Relaxed structures from a DFT study of EtI adsorbed on bare Co(0001)

They can include metastable forms and reference structures, such as a clean host or a free molecule. Learned potentials proposed many of the starting structures, and made any amorphous part.

A slab (C2Co64H5I, net moment 115.4 μB), relaxed in r2SCAN+rVV10 with the first 32 atoms held:
72
Lattice="9.8533 0 0 -4.9267 8.5332 0 0 0 27" pbc="T T F"
Co 0 1.422 5
Co 2.463 1.422 5
Co 4.927 1.422 5
Co 7.39 1.422 5
Co -1.232 3.555 5
Co 1.232 3.555 5
Co 3.695 3.555 5
Co 6.158 3.555 5
Co -2.463 5.689 5
Co 0 5.689 5
Co 2.463 5.689 5
Co 4.927 5.689 5
Co -3.695 7.822 5
Co -1.232 7.822 5
Co 1.232 7.822 5
Co 3.695 7.822 5
Co 1.232 0.711 7.001
Co 3.695 0.711 7.001
Co 6.158 0.711 7.001
Co 8.622 0.711 7.001
Co 0 2.844 7.001
Co 2.463 2.844 7.001
Co 4.927 2.844 7.001
Co 7.39 2.844 7.001
Co -1.232 4.978 7.001
Co 1.232 4.978 7.001
Co 3.695 4.978 7.001
Co 6.158 4.978 7.001
Co -2.463 7.111 7.001
Co 0 7.111 7.001
Co 2.463 7.111 7.001
Co 4.927 7.111 7.001
Co -1.277 3.578 9.05
Co -0.033 1.441 9.073
Co 2.412 1.444 9.076
Co 4.883 1.445 9.058
Co 7.347 1.446 9.062
Co 1.189 3.582 9.059
Co 3.653 3.578 9.053
Co 6.117 3.579 9.061
Co -2.506 5.723 9.075
Co -0.041 5.712 9.059
Co 2.419 5.712 9.059
Co 4.886 5.713 9.053
Co -1.282 7.838 9.078
Co 1.187 7.848 9.055
Co 3.654 7.846 9.054
Co -3.726 7.853 9.108
Co 3.678 0.743 10.975
Co 6.12 0.729 10.989
Co 8.575 0.733 10.979
Co -0.038 2.868 10.978
Co 2.431 2.875 10.981
Co 4.888 2.865 10.989
Co 7.357 2.867 10.989
Co -1.268 4.995 10.978
Co 1.194 4.997 10.985
Co 3.658 4.996 10.98
Co 6.119 4.985 10.981
Co -0.026 7.13 10.982
Co 2.424 7.13 10.979
Co 4.861 7.112 10.979
Co 1.184 0.757 11.083
Co -2.486 7.11 11.086
I -3.097 8.232 13.375
H 4.623 6.595 13.637
H 8.525 0.371 13.714
C 4.938 7.347 14.364
C 3.916 8.409 14.637
H 3.025 7.94 15.071
H 5.365 6.878 15.249
H 9.206 0.632 15.333

A slab (C2Co64H5I, net moment 115.4 μB), relaxed in r2SCAN+rVV10 with the first 32 atoms held:
72
Lattice="9.8533 0 0 -4.9267 8.5332 0 0 0 27" pbc="T T F"
Co 0 1.422 5
Co 2.463 1.422 5
Co 4.927 1.422 5
Co 7.39 1.422 5
Co -1.232 3.555 5
Co 1.232 3.555 5
Co 3.695 3.555 5
Co 6.158 3.555 5
Co -2.463 5.689 5
Co 0 5.689 5
Co 2.463 5.689 5
Co 4.927 5.689 5
Co -3.695 7.822 5
Co -1.232 7.822 5
Co 1.232 7.822 5
Co 3.695 7.822 5
Co 1.232 0.711 7.001
Co 3.695 0.711 7.001
Co 6.158 0.711 7.001
Co 8.622 0.711 7.001
Co 0 2.844 7.001
Co 2.463 2.844 7.001
Co 4.927 2.844 7.001
Co 7.39 2.844 7.001
Co -1.232 4.978 7.001
Co 1.232 4.978 7.001
Co 3.695 4.978 7.001
Co 6.158 4.978 7.001
Co -2.463 7.111 7.001
Co 0 7.111 7.001
Co 2.463 7.111 7.001
Co 4.927 7.111 7.001
Co 4.883 1.451 9.05
Co -0.043 1.433 9.108
Co 2.412 1.443 9.075
Co 7.356 1.442 9.073
Co -1.274 3.579 9.054
Co 1.19 3.579 9.053
Co 3.654 3.58 9.061
Co 6.115 3.581 9.062
Co -2.508 5.715 9.055
Co -0.043 5.716 9.058
Co 2.423 5.714 9.054
Co 4.885 5.716 9.058
Co -1.273 7.846 9.059
Co 1.187 7.846 9.059
Co -3.735 7.858 9.078
Co 3.649 7.856 9.075
Co 3.661 0.734 10.978
Co 6.118 0.733 10.978
Co -0.034 2.901 10.978
Co 2.436 2.875 10.981
Co 4.89 2.862 10.988
Co 7.346 2.875 10.978
Co -1.268 5.003 10.978
Co 1.196 5.001 10.98
Co 3.657 5.002 10.989
Co 6.123 5.002 10.989
Co -2.494 7.125 10.982
Co -0.037 7.134 10.985
Co 2.42 7.124 10.981
Co 4.89 7.111 10.975
Co 1.221 0.733 11.087
Co 8.557 0.73 11.081
I -0.067 0.708 13.376
H 0.24 3.378 13.64
H 7.582 3.067 13.683
C -0.254 2.724 14.361
C -1.694 3.055 14.613
H -1.758 4.061 15.041
H 7.689 2.357 15.307
H 0.353 2.6 15.256

A slab (C2Co64H5I, net moment 115.4 μB), relaxed in r2SCAN+rVV10 with the first 32 atoms held:
72
Lattice="9.8533 0 0 -4.9267 8.5332 0 0 0 27" pbc="T T F"
Co 0 1.422 5
Co 2.463 1.422 5
Co 4.927 1.422 5
Co 7.39 1.422 5
Co -1.232 3.555 5
Co 1.232 3.555 5
Co 3.695 3.555 5
Co 6.158 3.555 5
Co -2.463 5.689 5
Co 0 5.689 5
Co 2.463 5.689 5
Co 4.927 5.689 5
Co -3.695 7.822 5
Co -1.232 7.822 5
Co 1.232 7.822 5
Co 3.695 7.822 5
Co 1.232 0.711 7.001
Co 3.695 0.711 7.001
Co 6.158 0.711 7.001
Co 8.622 0.711 7.001
Co 0 2.844 7.001
Co 2.463 2.844 7.001
Co 4.927 2.844 7.001
Co 7.39 2.844 7.001
Co -1.232 4.978 7.001
Co 1.232 4.978 7.001
Co 3.695 4.978 7.001
Co 6.158 4.978 7.001
Co -2.463 7.111 7.001
Co 0 7.111 7.001
Co 2.463 7.111 7.001
Co 4.927 7.111 7.001
Co 6.115 3.583 9.05
Co 4.885 1.446 9.059
Co 7.345 1.446 9.059
Co -0.046 1.456 9.075
Co 2.424 1.458 9.078
Co -1.265 3.575 9.073
Co 1.189 3.567 9.108
Co 3.644 3.576 9.075
Co -2.506 5.714 9.062
Co -0.042 5.712 9.054
Co 2.422 5.711 9.053
Co 4.885 5.713 9.062
Co -3.737 7.849 9.058
Co -1.277 7.848 9.055
Co 1.188 7.849 9.058
Co 3.654 7.847 9.053
Co 1.195 0.71 10.975
Co 3.665 0.725 10.982
Co 6.122 0.734 10.985
Co 8.578 0.723 10.981
Co 4.893 2.867 10.978
Co 7.35 2.866 10.978
Co -1.275 5.007 10.979
Co 1.197 5.034 10.978
Co 3.668 5.008 10.981
Co 6.122 4.995 10.989
Co -2.499 7.135 10.989
Co -0.036 7.136 10.978
Co 2.428 7.134 10.98
Co 4.889 7.135 10.989
Co -0.065 2.862 11.081
Co 2.452 2.865 11.087
I 1.165 2.83 13.375
H 1.456 5.501 13.643
H -1.054 5.172 13.685
C 0.966 4.843 14.363
C -0.477 5.163 14.615
H -0.548 6.168 15.045
H -0.942 4.46 15.307
H 1.573 4.722 15.258

A slab (C2Co64H5I, net moment 115.4 μB), relaxed in r2SCAN+rVV10 with the first 32 atoms held:
72
Lattice="9.8533 0 0 -4.9267 8.5332 0 0 0 27" pbc="T T F"
Co 0 1.422 5
Co 2.463 1.422 5
Co 4.927 1.422 5
Co 7.39 1.422 5
Co -1.232 3.555 5
Co 1.232 3.555 5
Co 3.695 3.555 5
Co 6.158 3.555 5
Co -2.463 5.689 5
Co 0 5.689 5
Co 2.463 5.689 5
Co 4.927 5.689 5
Co -3.695 7.822 5
Co -1.232 7.822 5
Co 1.232 7.822 5
Co 3.695 7.822 5
Co 1.232 0.711 7.001
Co 3.695 0.711 7.001
Co 6.158 0.711 7.001
Co 8.622 0.711 7.001
Co 0 2.844 7.001
Co 2.463 2.844 7.001
Co 4.927 2.844 7.001
Co 7.39 2.844 7.001
Co -1.232 4.978 7.001
Co 1.232 4.978 7.001
Co 3.695 4.978 7.001
Co 6.158 4.978 7.001
Co -2.463 7.111 7.001
Co 0 7.111 7.001
Co 2.463 7.111 7.001
Co 4.927 7.111 7.001
Co -0.033 1.442 9.073
Co 2.421 1.433 9.107
Co 4.875 1.442 9.074
Co 7.347 1.45 9.05
Co -1.276 3.581 9.062
Co 1.189 3.579 9.054
Co 3.653 3.579 9.053
Co 6.117 3.58 9.061
Co -2.506 5.716 9.058
Co -0.045 5.714 9.055
Co 2.42 5.715 9.059
Co 4.885 5.715 9.054
Co 1.19 7.846 9.059
Co 3.649 7.846 9.059
Co -3.741 7.856 9.076
Co -1.272 7.857 9.077
Co 6.124 0.735 10.978
Co 8.582 0.734 10.978
Co -0.046 2.876 10.977
Co 2.428 2.9 10.979
Co 4.899 2.875 10.979
Co 7.352 2.862 10.99
Co -1.267 5.002 10.99
Co 1.194 5.001 10.979
Co 3.66 5.001 10.98
Co 6.12 5.002 10.99
Co -2.501 7.11 10.975
Co -0.03 7.124 10.981
Co 2.427 7.134 10.985
Co 4.884 7.125 10.983
Co 1.168 0.732 11.083
Co 3.685 0.73 11.084
I 2.43 0.72 13.374
H 1.702 3.28 13.813
H 3.472 3.122 14.006
C 2.501 2.751 14.331
C 2.325 2.632 15.818
H 1.361 2.195 16.08
H 3.117 2.038 16.276
H 2.366 3.634 16.257

A slab (C2Co64H5I, net moment 115.6 μB), relaxed in r2SCAN+rVV10 with the first 32 atoms held:
72
Lattice="9.8533 0 0 -4.9267 8.5332 0 0 0 27" pbc="T T F"
Co 0 1.422 5
Co 2.463 1.422 5
Co 4.927 1.422 5
Co 7.39 1.422 5
Co -1.232 3.555 5
Co 1.232 3.555 5
Co 3.695 3.555 5
Co 6.158 3.555 5
Co -2.463 5.689 5
Co 0 5.689 5
Co 2.463 5.689 5
Co 4.927 5.689 5
Co -3.695 7.822 5
Co -1.232 7.822 5
Co 1.232 7.822 5
Co 3.695 7.822 5
Co 1.232 0.711 7.001
Co 3.695 0.711 7.001
Co 6.158 0.711 7.001
Co 8.622 0.711 7.001
Co 0 2.844 7.001
Co 2.463 2.844 7.001
Co 4.927 2.844 7.001
Co 7.39 2.844 7.001
Co -1.232 4.978 7.001
Co 1.232 4.978 7.001
Co 3.695 4.978 7.001
Co 6.158 4.978 7.001
Co -2.463 7.111 7.001
Co 0 7.111 7.001
Co 2.463 7.111 7.001
Co 4.927 7.111 7.001
Co 4.901 1.437 9.049
Co -1.258 3.569 9.05
Co 6.12 3.579 9.046
Co -2.501 5.709 9.049
Co 4.89 5.706 9.045
Co -3.731 7.846 9.037
Co -0.042 1.446 9.062
Co 7.348 1.437 9.058
Co 2.428 1.463 9.089
Co 1.199 3.573 9.093
Co 3.631 3.565 9.081
Co -0.029 5.715 9.065
Co 2.419 5.715 9.072
Co -1.262 7.838 9.056
Co 1.197 7.843 9.097
Co 3.652 7.836 9.062
Co 4.905 2.87 10.948
Co -1.287 5.004 10.946
Co 1.195 0.682 10.961
Co 3.659 0.724 10.952
Co 8.601 0.73 10.968
Co 6.129 0.774 11.025
Co -0.047 2.848 11.035
Co 7.364 2.865 10.96
Co 1.207 4.985 11.017
Co 3.701 5.011 10.959
Co 6.13 4.989 10.98
Co -2.496 7.125 10.97
Co -0.061 7.107 11.033
Co 2.469 7.107 11.042
Co 4.9 7.125 10.968
Co 2.441 2.859 11.181
C 1.116 3.598 12.71
H 3.074 2.476 12.907
H 0.137 3.133 12.977
H 1.005 4.66 13.009
I 1.197 7.884 13.237
C 2.236 2.945 13.516
H 1.87 2.115 14.121
H 2.757 3.672 14.14

A slab (C2Co64H5I, net moment 103.5 μB), relaxed in rev-vdW-DF2 with the first 32 atoms held:
72
Lattice="9.8918 0 0 -4.9459 8.5665 0 0 0 27.1053" pbc="T T F"
Co 0 1.428 5.019
Co 2.473 1.428 5.019
Co 4.946 1.428 5.019
Co 7.419 1.428 5.019
Co -1.237 3.569 5.019
Co 1.237 3.569 5.019
Co 3.709 3.569 5.019
Co 6.182 3.569 5.019
Co -2.473 5.711 5.019
Co 0 5.711 5.019
Co 2.473 5.711 5.019
Co 4.946 5.711 5.019
Co -3.709 7.853 5.019
Co -1.237 7.853 5.019
Co 1.237 7.853 5.019
Co 3.709 7.853 5.019
Co 1.237 0.714 7.028
Co 3.709 0.714 7.028
Co 6.182 0.714 7.028
Co 8.656 0.714 7.028
Co 0 2.855 7.028
Co 2.473 2.855 7.028
Co 4.946 2.855 7.028
Co 7.419 2.855 7.028
Co -1.237 4.997 7.028
Co 1.237 4.997 7.028
Co 3.709 4.997 7.028
Co 6.182 4.997 7.028
Co -2.473 7.139 7.028
Co 0 7.139 7.028
Co 2.473 7.139 7.028
Co 4.946 7.139 7.028
Co 0.017 1.42 9.077
Co 2.474 1.421 9.075
Co 4.956 1.424 9.063
Co 7.429 1.425 9.069
Co -1.229 3.563 9.065
Co 1.245 3.566 9.066
Co 3.719 3.563 9.064
Co 6.193 3.566 9.068
Co -2.462 5.715 9.075
Co 0.01 5.705 9.066
Co 2.481 5.706 9.066
Co 4.955 5.704 9.061
Co -1.232 7.841 9.076
Co 1.245 7.849 9.064
Co 3.717 7.85 9.061
Co -3.691 7.854 9.087
Co 3.747 0.727 10.993
Co 6.191 0.711 11.014
Co 8.647 0.711 11.006
Co 0.003 2.861 11.009
Co 2.484 2.864 11.005
Co 4.953 2.855 11.014
Co 7.426 2.853 11.015
Co -1.224 4.988 11.009
Co 1.244 4.995 11.012
Co 3.713 4.992 11.01
Co 6.182 4.982 11.005
Co 0.019 7.134 11.008
Co 2.475 7.134 11.008
Co 4.928 7.121 10.985
Co 1.227 0.724 11.072
Co -2.465 7.117 11.073
I -2.959 8.308 13.366
H 8.7 0.404 13.75
H 4.803 6.658 13.72
C 5.123 7.436 14.429
C 4.098 8.504 14.688
H 3.212 8.046 15.163
H 5.574 6.995 15.325
H 9.42 0.725 15.357

A slab (C2Co64H5I, net moment 105.7 μB), relaxed in vdW-DF2 with the first 32 atoms held:
72
Lattice="10.2031 0 0 -5.1016 8.8362 0 0 0 27.9585" pbc="T T F"
Co 0 1.472 5.178
Co 2.55 1.472 5.178
Co 5.102 1.472 5.178
Co 7.652 1.472 5.178
Co -1.276 3.681 5.178
Co 1.276 3.681 5.178
Co 3.826 3.681 5.178
Co 6.377 3.681 5.178
Co -2.55 5.891 5.178
Co 0 5.891 5.178
Co 2.55 5.891 5.178
Co 5.102 5.891 5.178
Co -3.826 8.1 5.178
Co -1.276 8.1 5.178
Co 1.276 8.1 5.178
Co 3.826 8.1 5.178
Co 1.276 0.736 7.249
Co 3.826 0.736 7.249
Co 6.377 0.736 7.249
Co 8.928 0.736 7.249
Co 0 2.945 7.249
Co 2.55 2.945 7.249
Co 5.102 2.945 7.249
Co 7.652 2.945 7.249
Co -1.276 5.155 7.249
Co 1.276 5.155 7.249
Co 3.826 5.155 7.249
Co 6.377 5.155 7.249
Co -2.55 7.363 7.249
Co 0 7.363 7.249
Co 2.55 7.363 7.249
Co 5.102 7.363 7.249
Co 3.837 8.093 9.35
Co 0.028 1.458 9.377
Co 2.551 1.458 9.376
Co 5.114 1.468 9.355
Co 7.666 1.469 9.354
Co -1.263 3.673 9.357
Co 1.288 3.677 9.354
Co 3.84 3.674 9.355
Co 6.391 3.675 9.362
Co -2.539 5.884 9.356
Co 0.013 5.884 9.357
Co 2.564 5.883 9.356
Co 5.116 5.882 9.352
Co -3.812 8.11 9.374
Co -1.26 8.091 9.353
Co 1.288 8.093 9.355
Co 3.858 0.733 11.346
Co 8.918 0.729 11.341
Co 0.001 2.956 11.35
Co 2.572 2.959 11.345
Co -2.532 7.342 11.347
Co 5.1 7.342 11.336
Co 6.387 0.731 11.359
Co 5.114 2.943 11.363
Co 7.66 2.94 11.361
Co -1.265 5.15 11.36
Co 6.385 5.148 11.361
Co 1.287 5.152 11.358
Co 3.837 5.15 11.362
Co 0.015 7.357 11.357
Co 2.559 7.356 11.356
Co 1.278 0.729 11.467
H 8.418 0.591 14.315
I 1.53 0.819 14.267
H 4.968 7.502 14.415
C 4.997 8.318 15.132
C 8.784 0.225 15.277
H 2.93 8.368 15.671
H 8.865 1.067 15.965
H 5.435 7.995 16.073

The free adsorbate (C2H5I), relaxed in rev-vdW-DF2:
8
C2H5I
C -0.787 0.233 -0.116
C 0.675 -0.154 -0.14
I 1.4 -0.725 1.832
H -1.105 0.512 -1.134
H -0.967 1.092 0.543
H -1.419 -0.598 0.221
H 1.329 0.67 -0.44
H 0.874 -1.029 -0.766

The free adsorbate (C2H5I), relaxed in vdW-DF2:
8
C2H5I
C -0.797 0.237 -0.122
C 0.676 -0.152 -0.15
I 1.429 -0.739 1.866
H -1.112 0.514 -1.134
H -0.973 1.089 0.534
H -1.423 -0.59 0.214
H 1.326 0.666 -0.442
H 0.874 -1.024 -0.766

A slab (C2Co64H5I, net moment 104 μB), relaxed in rev-vdW-DF2 with the first 32 atoms held:
72
Lattice="9.8918 0 0 -4.9459 8.5665 0 0 0 27.1053" pbc="T T F"
Co 0 1.428 5.019
Co 2.473 1.428 5.019
Co 4.946 1.428 5.019
Co 7.419 1.428 5.019
Co -1.237 3.569 5.019
Co 1.237 3.569 5.019
Co 3.709 3.569 5.019
Co 6.182 3.569 5.019
Co -2.473 5.711 5.019
Co 0 5.711 5.019
Co 2.473 5.711 5.019
Co 4.946 5.711 5.019
Co -3.709 7.853 5.019
Co -1.237 7.853 5.019
Co 1.237 7.853 5.019
Co 3.709 7.853 5.019
Co 1.237 0.714 7.028
Co 3.709 0.714 7.028
Co 6.182 0.714 7.028
Co 8.656 0.714 7.028
Co 0 2.855 7.028
Co 2.473 2.855 7.028
Co 4.946 2.855 7.028
Co 7.419 2.855 7.028
Co -1.237 4.997 7.028
Co 1.237 4.997 7.028
Co 3.709 4.997 7.028
Co 6.182 4.997 7.028
Co -2.473 7.139 7.028
Co 0 7.139 7.028
Co 2.473 7.139 7.028
Co 4.946 7.139 7.028
Co 0.005 1.432 9.071
Co 2.481 1.437 9.085
Co 4.963 1.422 9.056
Co 7.421 1.421 9.064
Co -1.221 3.562 9.062
Co 1.249 3.563 9.094
Co 3.702 3.558 9.081
Co 6.192 3.568 9.059
Co -2.467 5.708 9.059
Co 0.013 5.713 9.069
Co 2.474 5.712 9.075
Co 4.954 5.706 9.058
Co -1.223 7.844 9.066
Co 3.713 7.844 9.067
Co -3.701 7.851 9.053
Co 1.246 7.85 9.086
Co 1.238 0.672 10.989
Co 3.708 0.709 10.979
Co 8.674 0.715 10.992
Co 6.189 0.752 11.037
Co 4.965 2.865 10.98
Co 7.429 2.861 10.992
Co -1.26 5.005 10.978
Co 1.249 4.981 11.03
Co 3.75 5.009 10.987
Co 6.189 4.993 11.007
Co -2.476 7.135 10.999
Co -0.022 7.12 11.039
Co 2.507 7.122 11.045
Co 4.959 7.133 11
Co -0.007 2.838 11.056
Co 2.483 2.848 11.158
C 1.164 3.59 12.695
H 3.133 2.47 12.889
H 0.174 3.122 12.97
H 1.05 4.664 12.996
I 1.222 7.894 13.237
C 2.287 2.941 13.505
H 1.918 2.103 14.114
H 2.808 3.676 14.134

A slab (C2Co64H5I, net moment 106 μB), relaxed in vdW-DF2 with the first 32 atoms held:
72
Lattice="10.2031 0 0 -5.1016 8.8362 0 0 0 27.9585" pbc="T T F"
Co 0 1.472 5.178
Co 2.55 1.472 5.178
Co 5.102 1.472 5.178
Co 7.652 1.472 5.178
Co -1.276 3.681 5.178
Co 1.276 3.681 5.178
Co 3.826 3.681 5.178
Co 6.377 3.681 5.178
Co -2.55 5.891 5.178
Co 0 5.891 5.178
Co 2.55 5.891 5.178
Co 5.102 5.891 5.178
Co -3.826 8.1 5.178
Co -1.276 8.1 5.178
Co 1.276 8.1 5.178
Co 3.826 8.1 5.178
Co 1.276 0.736 7.249
Co 3.826 0.736 7.249
Co 6.377 0.736 7.249
Co 8.928 0.736 7.249
Co 0 2.945 7.249
Co 2.55 2.945 7.249
Co 5.102 2.945 7.249
Co 7.652 2.945 7.249
Co -1.276 5.155 7.249
Co 1.276 5.155 7.249
Co 3.826 5.155 7.249
Co 6.377 5.155 7.249
Co -2.55 7.363 7.249
Co 0 7.363 7.249
Co 2.55 7.363 7.249
Co 5.102 7.363 7.249
Co 6.387 3.679 9.347
Co -2.54 5.885 9.349
Co 5.115 5.884 9.346
Co -3.814 8.095 9.339
Co 0.008 1.473 9.354
Co 2.563 1.482 9.364
Co 5.121 1.464 9.354
Co 7.652 1.462 9.358
Co -1.256 3.67 9.354
Co 1.292 3.671 9.376
Co 3.822 3.666 9.359
Co 0.017 5.895 9.365
Co 2.559 5.895 9.362
Co -1.257 8.09 9.358
Co 1.286 8.097 9.389
Co 3.831 8.088 9.357
Co 1.286 0.694 11.33
Co 8.954 0.739 11.329
Co 3.805 0.756 11.326
Co 5.096 2.954 11.332
Co 7.66 2.95 11.339
Co -1.29 5.154 11.332
Co 3.871 5.156 11.328
Co -2.55 7.356 11.345
Co 5.118 7.355 11.345
Co 6.379 0.78 11.4
Co 0.001 2.921 11.39
Co 1.3 5.135 11.354
Co 6.388 5.146 11.354
Co -0.03 7.342 11.401
Co 2.596 7.348 11.398
Co 2.522 2.961 11.485
C 1.486 3.525 13.3
H 0.479 3.104 13.476
H 1.384 4.601 13.508
I 1.267 8.109 13.738
H 2.526 1.835 14.264
H 3.449 3.34 14.287
C 2.445 2.92 14.36
H 2.063 3.14 15.365
